Relaxed structures from a DFT study of Si on Lu's site paired with one Lu vacancy in LuSi (Cmcm)

They can include metastable forms and reference structures, such as a clean host or a free molecule. Learned potentials proposed many of the starting structures, and made any amorphous part.

A periodic cell (Lu46Si49), relaxed in r2SCAN:
95
Lattice="-8.2702 10.2317 0 8.2702 10.2317 0 8.2702 0 -11.2452" pbc="T T T"
Lu 8.219 8.746 -10.379
Lu 4.196 8.781 -10.357
Lu 6.199 3.7 -10.334
Lu 10.351 3.729 -10.345
Si 8.265 5.832 -10.326
Si 4.188 5.869 -10.332
Lu 12.387 8.78 -10.325
Si 2.082 11.043 -10.313
Si 10.323 11.033 -10.31
Si 14.469 11.034 -10.317
Si 6.208 11.108 -10.264
Lu 6.215 13.941 -10.307
Lu 10.325 13.907 -10.307
Si 4.101 16.134 -10.329
Si 8.283 16.164 -10.302
Lu 8.279 19.035 -10.32
Lu 6.215 6.549 -8.472
Lu 2.098 6.553 -8.467
Si 2.089 9.425 -8.452
Si 10.319 9.401 -8.466
Si 4.127 4.305 -8.438
Si 8.275 4.3 -8.435
Lu 10.317 6.538 -8.444
Si 6.213 9.444 -8.437
Lu 0.009 11.666 -8.445
Lu 4.131 11.678 -8.424
Lu 8.28 11.665 -8.416
Lu 12.397 11.66 -8.441
Si 4.144 14.544 -8.438
Si 8.273 14.538 -8.431
Lu 6.2 16.784 -8.447
Si 6.196 19.657 -8.449
Lu 2.072 3.657 -6.575
Lu 6.204 3.669 -6.561
Si 4.141 5.919 -6.566
Si 8.272 5.915 -6.563
Lu 0.004 8.786 -6.58
Lu 4.134 8.79 -6.552
Si -2.065 11.035 -6.572
Si 2.068 11.021 -6.566
Si 10.34 11.021 -6.554
Lu 6.204 13.901 -6.562
Si 8.273 16.147 -6.561
Si 4.14 16.151 -6.558
Lu 4.135 19.022 -6.569
Lu 8.275 8.787 -6.541
Si 6.205 11.035 -6.548
Lu 2.07 13.889 -6.548
Lu 4.132 1.445 -4.696
Si 0.007 4.299 -4.689
Si 4.145 4.311 -4.685
Lu 2.048 6.537 -4.68
Lu 6.2 6.552 -4.675
Si -2.056 9.439 -4.681
Si 2.047 9.399 -4.654
Si 6.196 9.425 -4.672
Si 10.36 9.424 -4.668
Lu 0.008 11.663 -4.703
Lu 4.126 11.659 -4.68
Lu 8.28 11.665 -4.676
Si 0.002 14.537 -4.692
Si 4.126 14.536 -4.686
Lu 2.096 16.784 -4.657
Lu 6.214 16.778 -4.655
Si -2.062 11.104 -2.855
Si 2.083 0.81 -2.807
Lu 2.082 3.728 -2.779
Si -0.004 5.829 -2.8
Si 4.102 5.902 -2.794
Lu -4.072 8.777 -2.76
Lu 4.116 8.779 -2.795
Lu 8.279 8.803 -2.801
Si 2.052 11.031 -2.811
Si 6.199 11.035 -2.805
Lu -2.056 13.939 -2.815
Lu 2.054 13.905 -2.816
Lu 6.199 13.931 -2.791
Si 4.186 16.097 -2.794
Si 0.012 16.164 -2.821
Lu -0.053 8.74 -2.736
Lu 0.011 1.451 -0.938
Si -0.009 4.297 -0.94
Si 4.158 4.35 -0.939
Si -2.07 7.375 -0.915
Si -6.177 9.433 -0.938
Si 6.194 9.428 -0.938
Si 2.045 9.465 -0.937
Si -2.074 9.691 -0.935
Lu -4.139 11.723 -0.938
Lu 0.008 11.711 -0.938
Lu 4.12 11.675 -0.938
Si 4.123 14.533 -0.94
Si 0.004 14.572 -0.939
Lu -2.036 16.791 -0.939
Lu 2.063 16.793 -0.939

A periodic cell (Lu46Si49), relaxed in r2SCAN:
95
Lattice="-8.2702 10.2317 0 8.2702 10.2317 0 8.2702 0 -11.2452" pbc="T T T"
Lu 4.19 8.738 -10.38
Lu 8.228 8.686 -10.423
Lu 6.193 3.695 -10.31
Lu 10.358 3.71 -10.333
Si 8.265 5.803 -10.291
Si 4.167 5.85 -10.304
Lu 12.384 8.769 -10.333
Si 2.087 11.024 -10.327
Si 6.213 11.041 -10.302
Si 10.316 11.014 -10.325
Si 14.468 11.035 -10.32
Lu 6.213 13.91 -10.307
Lu 10.313 13.891 -10.297
Si 4.104 16.117 -10.327
Si 8.271 16.148 -10.296
Lu 8.278 19.026 -10.324
Si 2.096 9.416 -8.463
Si 6.219 9.393 -8.472
Si 10.307 9.39 -8.48
Lu 0.014 11.66 -8.454
Lu 4.149 11.654 -8.457
Lu 12.387 11.654 -8.454
Si 6.192 19.65 -8.457
Si 4.113 4.3 -8.419
Si 8.286 4.292 -8.413
Lu 2.078 6.543 -8.449
Lu 6.211 6.523 -8.419
Lu 10.328 6.527 -8.429
Lu 8.265 11.642 -8.448
Si 4.152 14.535 -8.432
Si 8.263 14.531 -8.423
Lu 6.196 16.78 -8.449
Lu 2.051 3.663 -6.558
Si 4.126 5.92 -6.55
Lu 0.008 8.791 -6.589
Lu 4.141 8.789 -6.562
Si -2.069 11.039 -6.59
Si 2.083 11.028 -6.586
Si 6.207 11.031 -6.564
Si 10.325 11.026 -6.572
Lu 6.204 13.897 -6.552
Si 4.147 16.148 -6.553
Si 8.261 16.147 -6.553
Lu 4.126 19.025 -6.579
Lu 6.201 3.672 -6.549
Si 8.284 5.915 -6.546
Lu 8.272 8.783 -6.546
Lu 2.09 13.892 -6.531
Lu 4.123 1.455 -4.713
Si -0.014 4.319 -4.668
Si 4.136 4.314 -4.676
Lu 2.033 6.548 -4.665
Lu 6.199 6.551 -4.673
Si 2.069 9.414 -4.68
Si 6.198 9.431 -4.679
Si 10.345 9.437 -4.685
Si -2.061 9.471 -4.731
Lu 0.015 11.675 -4.724
Lu 4.14 11.672 -4.684
Lu 8.269 11.679 -4.676
Si 0.007 14.536 -4.684
Si 4.147 14.555 -4.663
Lu 2.116 16.791 -4.64
Lu 6.21 16.802 -4.649
Si -2.063 11.086 -2.866
Si 2.076 0.818 -2.816
Lu 2.065 3.739 -2.765
Si 4.097 5.898 -2.785
Lu -4.101 8.807 -2.821
Lu -0.014 8.797 -2.825
Lu 4.123 8.779 -2.807
Lu 8.275 8.8 -2.809
Si 2.062 11.043 -2.825
Si 6.199 11.032 -2.808
Lu -2.057 13.931 -2.821
Lu 2.066 13.913 -2.805
Lu 6.2 13.954 -2.752
Si 0.018 16.157 -2.816
Si -0.03 5.897 -2.741
Si 4.223 16.164 -2.729
Si -2.03 7.196 -1.508
Si -6.182 9.422 -0.952
Si 2.052 9.46 -0.959
Si -2.067 9.575 -0.99
Lu 0 11.679 -0.952
Lu 0.009 1.447 -0.94
Si -0.005 4.288 -0.91
Si 4.159 4.325 -0.936
Si 6.194 9.423 -0.942
Lu -4.128 11.688 -0.947
Lu 4.121 11.671 -0.94
Si 4.112 14.525 -0.911
Si -0.002 14.551 -0.936
Lu -2.038 16.781 -0.938
Lu 2.05 16.782 -0.919

A periodic cell (Lu46Si49), relaxed in r2SCAN:
95
Lattice="-8.2702 10.2317 0 8.2702 10.2317 0 8.2702 0 -11.2452" pbc="T T T"
Lu 4.19 8.815 -10.366
Lu 8.207 8.771 -10.372
Lu 10.382 3.647 -10.325
Lu 6.2 3.706 -10.327
Si 4.176 5.876 -10.333
Si 8.239 5.859 -10.341
Lu 12.402 8.804 -10.305
Si 2.121 10.997 -10.334
Si 10.327 11.032 -10.306
Si 14.469 11.046 -10.307
Si 6.175 11.091 -10.25
Lu 6.192 13.933 -10.299
Lu 10.319 13.907 -10.314
Si 4.137 16.165 -10.302
Si 8.265 16.154 -10.306
Lu 8.265 19.024 -10.32
Lu 10.319 6.545 -8.464
Lu 2.086 6.554 -8.467
Lu 6.205 6.564 -8.479
Si 2.075 9.422 -8.453
Lu 0.018 11.665 -8.456
Si 4.117 4.314 -8.441
Si 8.297 4.306 -8.45
Si 10.315 9.414 -8.449
Si 6.211 9.454 -8.426
Lu 4.125 11.668 -8.395
Lu 8.276 11.673 -8.423
Lu 12.393 11.669 -8.438
Si 4.136 14.531 -8.438
Si 8.262 14.54 -8.429
Lu 6.203 16.786 -8.425
Si 6.205 19.662 -8.439
Lu 2.069 3.671 -6.563
Lu 6.203 3.684 -6.579
Si 4.134 5.931 -6.576
Si 8.273 5.918 -6.572
Lu 0.002 8.786 -6.572
Si -2.063 11.05 -6.576
Si 2.063 11.017 -6.559
Si 10.333 11.017 -6.56
Lu 2.068 13.902 -6.556
Lu 4.13 19.018 -6.583
Lu 4.13 8.786 -6.536
Lu 8.272 8.786 -6.547
Si 6.207 11.049 -6.543
Lu 6.203 13.916 -6.541
Si 4.134 16.163 -6.543
Si 8.273 16.15 -6.547
Lu 4.125 1.437 -4.724
Si 0.027 4.306 -4.67
Si 4.136 4.299 -4.682
Lu 2.049 6.545 -4.655
Lu 6.203 6.554 -4.694
Si 2.045 9.414 -4.67
Si 6.205 9.431 -4.68
Si 10.345 9.422 -4.666
Si -2.059 9.454 -4.693
Lu 0.006 11.673 -4.696
Lu 4.123 11.669 -4.681
Lu 8.289 11.665 -4.663
Si -0.008 14.54 -4.69
Si 4.117 14.546 -4.678
Lu 2.086 16.786 -4.652
Lu 6.205 16.795 -4.64
Si -2.095 11.09 -2.869
Si 2.121 0.765 -2.785
Lu 2.112 3.647 -2.794
Si -0.031 5.859 -2.778
Si 4.137 5.933 -2.817
Lu -4.08 8.815 -2.753
Lu 4.132 8.804 -2.814
Lu 8.265 8.792 -2.799
Si 2.056 11.032 -2.813
Si 6.199 11.047 -2.811
Lu -2.079 13.933 -2.82
Lu 2.049 13.907 -2.805
Lu 6.2 13.938 -2.792
Si 4.175 16.108 -2.786
Si -0.005 16.154 -2.813
Lu -0.063 8.771 -2.748
Lu -0.015 1.432 -0.937
Si 0.025 4.279 -0.937
Si 4.153 4.377 -0.937
Lu 2.084 6.558 -0.937
Si -2.084 7.451 -0.939
Si -6.185 9.427 -0.937
Si 2.054 9.424 -0.937
Si 6.193 9.445 -0.937
Si -2.093 9.77 -0.937
Lu 0.034 11.7 -0.937
Lu 4.122 11.68 -0.937
Si 4.123 14.539 -0.937
Si -0.021 14.553 -0.937
Lu -2.07 16.804 -0.937
Lu 2.051 16.793 -0.937

A periodic cell (Lu46Si49), relaxed in r2SCAN:
95
Lattice="-8.2702 10.2317 0 8.2702 10.2317 0 8.2702 0 -11.2452" pbc="T T T"
Si 3.979 5.854 -10.377
Lu 10.402 3.661 -10.312
Si 8.32 5.871 -10.294
Lu 4.2 8.704 -10.279
Lu 8.242 8.745 -10.307
Lu 12.421 8.808 -10.31
Si 2.091 11.015 -10.307
Si 10.329 11.015 -10.312
Si 6.215 11.052 -10.321
Si 14.476 11.091 -10.305
Lu 6.208 13.924 -10.315
Lu 10.262 13.888 -10.34
Si 4.168 16.156 -10.31
Si 8.241 16.163 -10.31
Lu 8.262 19.044 -10.309
Lu 6.182 3.922 -10.235
Si 5.459 6.392 -8.492
Si 3.983 4.259 -8.443
Si 8.361 4.323 -8.437
Lu 2.025 6.538 -8.435
Lu 10.396 6.542 -8.439
Si 2.087 9.417 -8.446
Si 10.331 9.418 -8.441
Si 6.237 9.514 -8.441
Lu 0.016 11.7 -8.439
Lu 4.161 11.653 -8.434
Lu 8.277 11.674 -8.431
Lu 12.399 11.681 -8.443
Si 4.17 14.543 -8.425
Si 8.245 14.547 -8.425
Lu 6.204 16.808 -8.423
Si 6.208 19.705 -8.434
Lu 6.185 3.811 -6.665
Si 8.293 5.902 -6.589
Lu 4.17 8.741 -6.612
Lu -0.001 8.81 -6.565
Lu 8.273 8.784 -6.559
Si 2.085 11.019 -6.57
Si 10.34 11.022 -6.559
Si -2.065 11.094 -6.567
Lu 2.107 13.897 -6.554
Lu 4.146 19.038 -6.562
Lu 2.024 3.666 -6.531
Si 4.023 5.88 -6.523
Si 6.214 11.051 -6.538
Lu 6.207 13.916 -6.537
Si 4.153 16.156 -6.54
Si 8.254 16.16 -6.541
Lu 4.134 1.426 -4.682
Si -0.001 4.322 -4.652
Si 4.133 4.284 -4.682
Lu 6.2 6.55 -4.704
Lu 2.046 6.556 -4.67
Si -2.064 9.431 -4.677
Si 2.078 9.421 -4.694
Si 6.206 9.409 -4.708
Si 10.343 9.42 -4.678
Lu 0.008 11.671 -4.7
Lu 4.141 11.661 -4.678
Lu 8.277 11.668 -4.669
Si 0.003 14.547 -4.72
Si 4.133 14.547 -4.661
Lu 2.078 16.777 -4.681
Lu 6.205 16.789 -4.678
Si 2.078 0.789 -2.796
Lu 2.079 3.668 -2.798
Si -0.031 5.898 -2.764
Si 4.142 5.917 -2.829
Lu -4.116 8.774 -2.798
Lu -0.006 8.785 -2.812
Lu 4.145 8.799 -2.801
Lu 8.267 8.805 -2.804
Si -2.063 11.042 -2.819
Si 2.067 11.019 -2.813
Si 6.207 11.063 -2.801
Lu -2.066 13.909 -2.835
Lu 2.046 13.899 -2.816
Lu 6.206 13.959 -2.769
Si 4.163 16.12 -2.772
Si -0.015 16.155 -2.842
Si -0.031 14.552 -0.96
Lu -2.066 16.805 -0.957
Lu 2.001 16.786 -0.951
Lu 0.009 1.467 -0.925
Si 0.024 4.335 -0.906
Si 4.161 4.313 -0.948
Lu 2.115 6.54 -0.929
Si -6.181 9.416 -0.923
Si 2.055 9.41 -0.931
Si -2.059 9.469 -0.925
Si 6.207 9.468 -0.93
Lu -4.121 11.662 -0.939
Lu -0.001 11.669 -0.946
Lu 4.13 11.679 -0.936
Si 4.108 14.522 -0.946

A periodic cell (Lu46Si49), relaxed in r2SCAN:
95
Lattice="-8.2702 10.2317 0 8.2702 10.2317 0 8.2702 0 -11.2452" pbc="T T T"
Lu 4.16 8.735 -10.359
Lu 6.209 3.71 -10.31
Lu 10.359 3.653 -10.305
Si 8.238 5.833 -10.298
Si 4.178 5.861 -10.318
Lu 12.434 8.8 -10.311
Si 2.076 11.009 -10.324
Si 6.197 11.017 -10.298
Si 10.344 11.015 -10.313
Si 14.488 11.047 -10.313
Lu 6.198 13.891 -10.296
Lu 10.315 13.878 -10.303
Si 8.262 16.129 -10.302
Si 4.13 16.155 -10.304
Lu 8.274 19.014 -10.316
Lu 2.072 6.536 -8.455
Lu 10.312 6.56 -8.461
Si 2.091 9.408 -8.453
Si 6.242 9.449 -8.454
Si 10.297 9.448 -8.465
Lu 8.268 11.614 -8.46
Lu 4.134 11.658 -8.455
Lu 12.41 11.676 -8.452
Si 4.119 4.317 -8.43
Si 8.299 4.294 -8.425
Lu 6.229 6.559 -8.435
Lu 0.019 11.656 -8.439
Si 4.136 14.544 -8.43
Si 8.263 14.524 -8.426
Lu 6.204 16.779 -8.439
Si 6.211 19.655 -8.44
Lu 2.058 3.67 -6.556
Lu 6.205 3.687 -6.561
Si 4.133 5.927 -6.564
Si 8.281 5.924 -6.566
Lu 0.012 8.79 -6.579
Lu 4.139 8.79 -6.565
Si -2.064 11.048 -6.581
Si 2.08 11.021 -6.568
Si 6.191 11.033 -6.563
Si 10.345 11.025 -6.574
Lu 6.198 13.9 -6.556
Si 8.267 16.143 -6.557
Si 4.126 16.151 -6.565
Lu 4.128 19.03 -6.586
Lu 8.275 8.796 -6.538
Lu 2.083 13.905 -6.543
Lu 4.13 1.452 -4.711
Si -0.006 4.311 -4.679
Si 4.131 4.314 -4.688
Lu 2.031 6.551 -4.651
Lu 6.198 6.551 -4.68
Si 2.07 9.421 -4.683
Si 6.199 9.43 -4.686
Si 10.345 9.43 -4.691
Si -2.066 9.472 -4.735
Lu 0.01 11.675 -4.713
Lu 4.136 11.68 -4.677
Lu 8.27 11.682 -4.672
Si 0.002 14.528 -4.681
Si 4.143 14.556 -4.67
Lu 6.196 16.802 -4.692
Lu 2.098 16.784 -4.649
Si 2.075 0.803 -2.818
Lu 2.069 3.677 -2.797
Si 4.113 5.919 -2.799
Lu -4.114 8.806 -2.836
Lu -0.022 8.799 -2.831
Lu 4.132 8.794 -2.797
Lu 8.269 8.789 -2.816
Si 2.073 11.029 -2.81
Si 6.203 11.042 -2.814
Si -2.076 11.055 -2.848
Lu -2.073 13.917 -2.821
Lu 2.061 13.897 -2.793
Lu 6.203 13.958 -2.766
Si 0.004 16.14 -2.811
Si -0.082 5.939 -2.73
Si 4.197 16.173 -2.738
Si -2.084 7.104 -1.679
Si -6.19 9.403 -0.953
Si -2.015 9.52 -0.965
Lu 0.013 1.435 -0.95
Si 0.021 4.286 -0.907
Si 4.142 4.308 -0.929
Lu 2.058 6.573 -0.903
Si 2.027 9.447 -0.919
Si 6.209 9.433 -0.942
Lu -0.002 11.606 -0.921
Lu -4.134 11.653 -0.937
Lu 4.138 11.675 -0.932
Si -0.018 14.522 -0.934
Si 4.112 14.521 -0.914
Lu -2.065 16.779 -0.933
Lu 2.037 16.767 -0.919

A periodic cell (Lu46Si49), relaxed in r2SCAN:
95
Lattice="-8.2702 10.2317 0 8.2702 10.2317 0 8.2702 0 -11.2452" pbc="T T T"
Lu 6.203 3.723 -10.325
Lu 10.356 3.668 -10.298
Si 4.168 5.893 -10.334
Si 8.239 5.893 -10.334
Lu 4.147 8.779 -10.295
Lu 8.259 8.779 -10.295
Lu 12.406 8.803 -10.303
Si 2.077 11.023 -10.306
Si 10.329 11.023 -10.306
Si 6.203 11.072 -10.275
Si 14.474 11.067 -10.31
Lu 6.203 13.929 -10.273
Lu 10.321 13.9 -10.298
Si 4.141 16.16 -10.286
Si 8.266 16.16 -10.286
Lu 8.271 19.034 -10.303
Si 4.124 4.329 -8.443
Si 8.283 4.329 -8.443
Lu 2.068 6.55 -8.424
Lu 6.203 6.561 -8.424
Lu 10.338 6.551 -8.424
Si 2.068 9.427 -8.424
Si 6.203 9.432 -8.432
Si 10.338 9.427 -8.424
Lu 0.004 11.676 -8.437
Lu 4.132 11.676 -8.412
Lu 8.275 11.676 -8.412
Lu 12.402 11.676 -8.437
Si 4.124 14.561 -8.407
Si 8.283 14.561 -8.407
Lu 6.203 16.793 -8.425
Si 6.203 19.663 -8.416
Lu 2.086 3.668 -6.552
Lu 6.203 3.697 -6.576
Si 4.141 5.929 -6.563
Si 8.266 5.929 -6.563
Lu -0.01 8.779 -6.553
Si -2.067 11.071 -6.573
Lu 2.051 13.9 -6.551
Lu 4.147 19.01 -6.553
Lu 4.136 8.803 -6.546
Lu 8.27 8.803 -6.546
Si 2.059 11.023 -6.543
Si 10.348 11.023 -6.543
Si 6.203 11.067 -6.539
Lu 6.203 13.955 -6.524
Si 4.167 16.124 -6.516
Si 8.24 16.124 -6.516
Lu 4.145 1.432 -4.687
Si 0.037 4.285 -4.693
Si 4.157 4.306 -4.687
Lu 2.102 6.543 -4.678
Lu 6.203 6.559 -4.679
Si 2.052 9.407 -4.67
Si 6.203 9.447 -4.677
Si 10.355 9.407 -4.67
Si -2.067 9.493 -4.721
Lu -0.008 11.664 -4.687
Lu 4.125 11.675 -4.666
Lu 8.282 11.675 -4.666
Si -0.02 14.537 -4.687
Si 4.099 14.516 -4.693
Lu 2.035 16.775 -4.678
Si 2.089 0.782 -2.802
Lu 2.096 3.654 -2.802
Si 0.019 5.855 -2.802
Si 4.138 5.913 -2.802
Si -2.067 6.843 -2.801
Lu -4.083 8.771 -2.801
Lu -0.051 8.771 -2.801
Lu 4.143 8.793 -2.802
Lu 8.264 8.793 -2.802
Si -2.067 11.033 -2.801
Si 2.047 11.014 -2.802
Si 6.203 11.049 -2.802
Lu -2.067 13.912 -2.802
Lu 2.041 13.886 -2.802
Lu 6.203 14.011 -2.802
Si -0.002 16.144 -2.802
Si 4.118 16.087 -2.802
Lu 0.011 1.443 -0.938
Si 0.037 4.286 -0.911
Si 4.156 4.306 -0.917
Lu 2.101 6.543 -0.926
Si -6.185 9.408 -0.934
Si 2.052 9.408 -0.934
Si 6.203 9.447 -0.927
Si -2.067 9.494 -0.881
Lu -4.125 11.664 -0.917
Lu -0.008 11.664 -0.917
Lu 4.125 11.675 -0.938
Si -0.02 14.538 -0.917
Si 4.099 14.517 -0.911
Lu -2.067 16.791 -0.925
Lu 2.035 16.775 -0.925

A periodic cell (Lu46Si49), relaxed in r2SCAN:
95
Lattice="-8.2702 10.2317 0 8.2702 10.2317 0 8.2702 0 -11.2452" pbc="T T T"
Lu 4.238 8.693 -10.372
Lu 8.17 8.693 -10.373
Lu 10.397 3.645 -10.302
Lu 6.203 3.785 -10.303
Si 4.124 5.821 -10.297
Si 8.283 5.82 -10.297
Lu 12.409 8.795 -10.314
Si 2.097 11.001 -10.318
Si 10.311 11.001 -10.317
Si 6.204 11.072 -10.291
Si 14.474 11.061 -10.314
Lu 6.203 13.923 -10.31
Lu 10.28 13.877 -10.301
Si 4.155 16.15 -10.308
Si 8.252 16.15 -10.307
Lu 8.269 19.027 -10.314
Lu 2.037 6.528 -8.451
Lu 10.37 6.528 -8.451
Si 2.109 9.391 -8.464
Si 10.299 9.391 -8.464
Lu 0.021 11.676 -8.452
Lu 12.386 11.676 -8.451
Si 4.092 4.307 -8.435
Si 8.315 4.307 -8.435
Si 6.204 9.469 -8.449
Lu 4.147 11.657 -8.44
Lu 8.26 11.657 -8.44
Si 4.162 14.536 -8.418
Si 8.245 14.536 -8.418
Lu 6.204 16.791 -8.428
Si 6.204 19.674 -8.447
Lu 2.038 3.659 -6.554
Lu 6.203 3.733 -6.597
Si 4.147 5.885 -6.581
Si 8.26 5.885 -6.582
Lu 0.004 8.794 -6.584
Lu 4.15 8.765 -6.565
Lu 8.257 8.765 -6.565
Si 2.086 11.003 -6.581
Si 6.204 11.035 -6.557
Si 10.321 11.003 -6.581
Si -2.067 11.061 -6.588
Lu 2.099 13.891 -6.555
Lu 4.133 19.026 -6.584
Lu 6.203 13.907 -6.527
Si 4.153 16.151 -6.537
Si 8.254 16.151 -6.537
Lu 4.118 1.447 -4.724
Si 0.001 4.317 -4.657
Si 4.121 4.314 -4.704
Lu 2.038 6.546 -4.657
Lu 6.203 6.545 -4.684
Si 2.07 9.418 -4.693
Si 6.204 9.413 -4.701
Si 10.338 9.418 -4.693
Si -2.067 9.476 -4.724
Lu 0.019 11.679 -4.724
Lu 4.135 11.665 -4.681
Lu 8.273 11.665 -4.681
Si 0.015 14.545 -4.704
Si 4.135 14.548 -4.657
Lu 2.098 16.777 -4.657
Lu 6.203 16.805 -4.622
Si -2.066 11.109 -2.875
Si 2.077 0.793 -2.816
Lu 2.088 3.664 -2.808
Si 4.13 5.923 -2.822
Lu -4.097 8.795 -2.814
Lu -0.035 8.797 -2.816
Lu 4.136 8.797 -2.808
Lu 8.271 8.797 -2.808
Si 2.06 11.025 -2.816
Si 6.204 11.054 -2.805
Lu -2.067 13.935 -2.831
Lu 2.048 13.896 -2.809
Lu 6.203 13.944 -2.767
Si 0.006 16.155 -2.823
Si -0.044 5.902 -2.747
Si 4.179 16.132 -2.748
Si -2.061 7.265 -1.304
Si -2.066 9.614 -0.977
Lu -4.13 11.678 -0.95
Lu -0.003 11.679 -0.95
Lu 0.017 1.443 -0.931
Si 0.04 4.294 -0.914
Si 4.156 4.316 -0.945
Lu 2.097 6.538 -0.919
Si -6.171 9.407 -0.939
Si 2.038 9.407 -0.939
Si 6.204 9.448 -0.939
Lu 4.12 11.675 -0.931
Si -0.019 14.547 -0.945
Si 4.096 14.525 -0.914
Lu -2.067 16.794 -0.95
Lu 2.039 16.77 -0.919

A periodic cell (Lu46Si49), relaxed in r2SCAN:
95
Lattice="-8.2702 10.2317 0 8.2702 10.2317 0 8.2702 0 -11.2452" pbc="T T T"
Lu 8.222 8.747 -10.423
Lu 6.196 3.709 -10.313
Lu 10.349 3.679 -10.308
Si 4.175 5.897 -10.336
Si 8.202 5.861 -10.324
Si 12.381 5.936 -10.322
Lu 4.15 8.785 -10.31
Lu 12.392 8.803 -10.336
Si 2.078 11.026 -10.309
Si 10.333 11.026 -10.326
Si 6.207 11.086 -10.272
Si 14.474 11.056 -10.31
Lu 6.192 13.931 -10.302
Lu 10.324 13.899 -10.314
Si 8.262 16.148 -10.303
Lu 8.274 19.026 -10.308
Si 6.215 9.419 -8.452
Si 10.324 9.411 -8.461
Si 4.122 4.319 -8.44
Si 8.285 4.311 -8.426
Lu 2.07 6.547 -8.444
Lu 6.203 6.548 -8.414
Lu 10.322 6.552 -8.445
Si 2.081 9.422 -8.436
Lu 0.006 11.674 -8.439
Lu 4.138 11.676 -8.427
Lu 8.277 11.662 -8.432
Lu 12.395 11.674 -8.449
Si 8.266 14.536 -8.434
Si 4.134 14.563 -8.424
Lu 6.193 16.794 -8.444
Si 6.198 19.662 -8.439
Lu 2.067 3.67 -6.566
Lu 6.199 3.671 -6.554
Si 4.124 5.924 -6.557
Si 8.277 5.916 -6.555
Lu 0.002 8.798 -6.579
Lu 8.282 8.783 -6.55
Si -2.081 11.035 -6.567
Si 2.083 11.027 -6.553
Si 6.209 11.041 -6.56
Si 10.341 11.015 -6.57
Lu 6.198 13.915 -6.562
Lu 4.135 8.799 -6.549
Lu 2.08 13.903 -6.544
Si 4.151 16.167 -6.533
Si 8.261 16.159 -6.542
Lu 4.154 19.026 -6.548
Lu 4.126 1.435 -4.685
Si 4.127 4.319 -4.684
Lu 2.054 6.561 -4.684
Lu 6.2 6.551 -4.685
Si 2.029 9.448 -4.657
Si 6.213 9.429 -4.69
Si 10.364 9.41 -4.671
Si -1.997 9.483 -4.669
Lu 0.009 11.637 -4.68
Lu 8.283 11.646 -4.692
Lu 4.151 11.678 -4.679
Si 0.001 14.521 -4.684
Si 8.268 14.491 -4.722
Si 4.143 14.552 -4.668
Lu 2.082 16.775 -4.658
Lu 6.255 16.831 -4.572
Si 2.076 0.784 -2.808
Lu 2.082 3.664 -2.803
Si 0.027 5.739 -2.82
Si 4.119 5.941 -2.81
Lu -4.072 8.747 -2.786
Lu 4.165 8.806 -2.814
Lu 8.271 8.785 -2.806
Si 2.078 11.032 -2.824
Si 6.221 11.032 -2.813
Si -2.073 11.097 -2.842
Lu -2.081 13.927 -2.82
Lu 2.061 13.896 -2.802
Lu 6.209 13.934 -2.781
Si -0.002 16.144 -2.816
Si 4.171 16.11 -2.765
Si -1.015 7.681 -1.881
Lu 2.005 6.599 -0.964
Si 2.033 9.468 -0.984
Lu -0.005 11.644 -0.968
Lu 0.015 1.418 -0.927
Si 0.008 4.246 -0.904
Si 4.128 4.329 -0.94
Si -6.185 9.404 -0.938
Si 6.207 9.433 -0.932
Si -2.093 9.602 -0.927
Lu -4.148 11.681 -0.946
Lu 4.144 11.682 -0.947
Si -0.016 14.546 -0.936
Si 4.127 14.546 -0.925
Lu -2.067 16.792 -0.943
Lu 2.04 16.771 -0.934
